Relaxed structures: Fm-3m HfO2(110) on Pm-3m CsPbBr3(110)

3 cells of HfO2(110) on 1 of CsPbBr3(110), with [1-1-2] along [001]; the film is strained by −4.7% and −4.7% in the plane and +4.5% along its normal. The learned potential PET-MAD placed the film on the substrate, for up to three pairs of terminations. DFT then relaxed up to 6 Å on each side of the interface, with the rest of the substrate held and the rest of the film rigid, and the same atoms of each slab alone.

The interface (15 Br, 5 Cs, 33 Hf, 66 O and 5 Pb atoms), relaxed in r2SCAN+rVV10:
124
Lattice="5.8804 0 0 0 8.3162 0 0 0 53.76" pbc="T T F"
Br 2.937 7.054 7.202
Pb 2.934 4.54 8.416
Br 5.876 4.296 8.812
Cs 5.878 8.3 8.986
Br 2.932 1.883 10.409
Br 2.944 5.786 10.958
Br 0 0 12.686
Pb 2.94 0 12.686
Cs 0 4.158 12.686
Br 2.94 2.079 14.765
Br 2.94 6.237 14.765
Cs 0 0 16.844
Br 0 4.158 16.844
Pb 2.94 4.158 16.844
Br 2.94 2.079 18.923
Br 2.94 6.237 18.923
Br 0 0 21.002
Pb 2.94 0 21.002
Cs 0 4.158 21.002
Br 3.041 5.678 22.527
Br 2.742 2.192 23.227
Cs 5.634 0.827 24.681
Br 5.853 4.76 25.128
Br 2.598 7.494 25.337
Pb 2.915 4.645 25.473
O 2.121 1.364 27.833
O 4.02 4.068 27.754
O 2.111 5.442 27.763
O 0.121 2.669 27.877
O 0.165 6.866 27.888
O 4.132 8.296 27.907
Hf 0.112 4.793 28.003
Hf 2.123 7.596 28.009
Hf 4.064 2.002 28.163
Hf 1.115 2.03 29.613
Hf 3.047 4.812 29.622
Hf 5.069 7.546 29.623
O 1.079 4.14 29.714
O 5.025 5.438 29.718
O 3.043 6.888 29.716
O 1.154 8.274 29.737
O 5.019 1.345 29.834
O 3.097 2.723 29.793
O 2.093 1.337 31.623
O 0.203 2.698 31.612
O 4.051 4.113 31.624
O 2.152 5.449 31.583
O 0.131 6.877 31.587
Hf 2.112 7.569 31.646
O 4.099 8.209 31.62
Hf 4.073 2.014 31.679
Hf 0.143 4.784 31.652
O 5.019 1.346 33.476
Hf 1.127 2.018 33.476
O 3.116 2.691 33.476
O 1.099 4.118 33.476
Hf 3.087 4.79 33.476
O 5.077 5.463 33.476
O 3.059 6.89 33.476
Hf 5.048 7.562 33.476
O 1.156 8.235 33.476
O 2.079 1.346 35.336
Hf 4.067 2.018 35.336
O 0.176 2.691 35.337
O 4.039 4.118 35.336
Hf 0.147 4.79 35.336
O 2.136 5.463 35.337
O 0.118 6.89 35.336
Hf 2.107 7.562 35.336
O 4.097 8.235 35.337
O 5.019 1.346 37.197
Hf 1.127 2.018 37.197
O 3.116 2.691 37.197
O 1.099 4.118 37.197
Hf 3.087 4.79 37.197
O 5.077 5.463 37.197
O 3.059 6.89 37.197
Hf 5.048 7.562 37.197
O 1.156 8.235 37.197
O 2.079 1.346 39.057
Hf 4.067 2.018 39.057
O 0.176 2.691 39.058
O 4.039 4.118 39.057
Hf 0.147 4.79 39.057
O 2.136 5.463 39.058
O 0.118 6.89 39.057
Hf 2.107 7.562 39.057
O 4.097 8.235 39.058
O 5.019 1.346 40.918
Hf 1.127 2.018 40.918
O 3.116 2.691 40.918
O 1.099 4.118 40.918
Hf 3.087 4.79 40.918
O 5.077 5.463 40.918
O 3.059 6.89 40.918
Hf 5.048 7.562 40.918
O 1.156 8.235 40.918
Hf 4.07 2.016 42.715
Hf 0.15 4.789 42.715
Hf 2.11 7.561 42.715
O 2.086 1.342 42.782
O 0.185 2.687 42.782
O 4.046 4.114 42.782
O 2.145 5.459 42.782
O 0.126 6.886 42.782
O 4.105 8.231 42.782
O 5.019 1.347 44.629
O 3.102 2.703 44.636
O 1.099 4.119 44.629
O 5.063 5.475 44.636
O 3.059 6.892 44.629
O 1.142 8.247 44.636
Hf 1.124 2.022 44.795
Hf 3.084 4.794 44.795
Hf 5.044 7.566 44.795
Hf 4.065 2.02 46.29
Hf 0.145 4.793 46.29
Hf 2.105 7.565 46.29
O 0.151 2.708 46.549
O 2.111 5.48 46.549
O 4.071 8.252 46.549
O 2.108 1.326 46.559
O 4.068 4.098 46.559
O 0.147 6.87 46.559

The strained slab of Fm-3m HfO2(110) alone (33 Hf and 66 O atoms), relaxed in r2SCAN+rVV10:
99
Lattice="5.8804 0 0 0 8.3162 0 0 0 32" pbc="T T F"
O 2.104 1.336 6.64
O 0.149 2.718 6.645
O 4.063 4.108 6.641
O 2.109 5.49 6.649
O 0.143 6.88 6.637
O 4.069 8.262 6.645
Hf 4.061 2.032 6.896
Hf 0.142 4.802 6.896
Hf 2.102 7.573 6.896
Hf 1.122 2.029 8.39
Hf 3.082 4.802 8.396
Hf 5.043 7.574 8.388
O 5.016 1.356 8.56
O 3.101 2.709 8.559
O 1.095 4.126 8.561
O 5.062 5.482 8.559
O 3.057 6.901 8.561
O 1.141 8.253 8.558
O 2.091 1.345 10.417
O 0.19 2.688 10.414
O 4.051 4.117 10.417
O 2.151 5.46 10.412
O 0.131 6.889 10.419
O 4.112 8.233 10.414
Hf 4.073 2.022 10.473
Hf 0.152 4.795 10.473
Hf 2.112 7.567 10.473
O 5.022 1.351 12.281
Hf 1.131 2.023 12.281
O 3.12 2.696 12.281
O 1.102 4.123 12.281
Hf 3.091 4.795 12.281
O 5.08 5.468 12.281
O 3.062 6.895 12.281
Hf 5.051 7.568 12.281
O 1.16 8.24 12.281
O 2.082 1.351 14.142
Hf 4.071 2.023 14.142
O 0.179 2.696 14.142
O 4.042 4.123 14.142
Hf 0.15 4.795 14.142
O 2.14 5.468 14.142
O 0.122 6.895 14.142
Hf 2.111 7.568 14.142
O 4.1 8.24 14.142
O 5.022 1.351 16.002
Hf 1.131 2.023 16.002
O 3.12 2.696 16.002
O 1.102 4.123 16.002
Hf 3.091 4.795 16.002
O 5.08 5.468 16.002
O 3.062 6.895 16.002
Hf 5.051 7.568 16.002
O 1.16 8.24 16.002
O 2.082 1.351 17.862
Hf 4.071 2.023 17.862
O 0.179 2.696 17.863
O 4.042 4.123 17.862
Hf 0.15 4.795 17.862
O 2.14 5.468 17.863
O 0.122 6.895 17.862
Hf 2.111 7.568 17.862
O 4.1 8.24 17.863
O 5.022 1.351 19.723
Hf 1.131 2.023 19.723
O 3.12 2.696 19.723
O 1.102 4.123 19.723
Hf 3.091 4.795 19.723
O 5.08 5.468 19.723
O 3.062 6.895 19.723
Hf 5.051 7.568 19.723
O 1.16 8.24 19.723
Hf 4.073 2.022 21.52
Hf 0.153 4.794 21.52
Hf 2.113 7.566 21.52
O 2.089 1.347 21.587
O 0.188 2.692 21.588
O 4.05 4.119 21.587
O 2.148 5.464 21.588
O 0.129 6.891 21.587
O 4.108 8.236 21.588
O 5.023 1.353 23.434
O 3.106 2.708 23.441
O 1.102 4.125 23.434
O 5.066 5.48 23.441
O 3.063 6.897 23.434
O 1.145 8.252 23.441
Hf 1.127 2.027 23.6
Hf 3.087 4.799 23.6
Hf 5.047 7.571 23.6
Hf 4.068 2.026 25.095
Hf 0.148 4.798 25.095
Hf 2.108 7.57 25.095
O 2.111 1.331 25.364
O 0.154 2.713 25.354
O 4.071 4.103 25.364
O 2.114 5.485 25.354
O 0.151 6.875 25.364
O 4.074 8.258 25.354
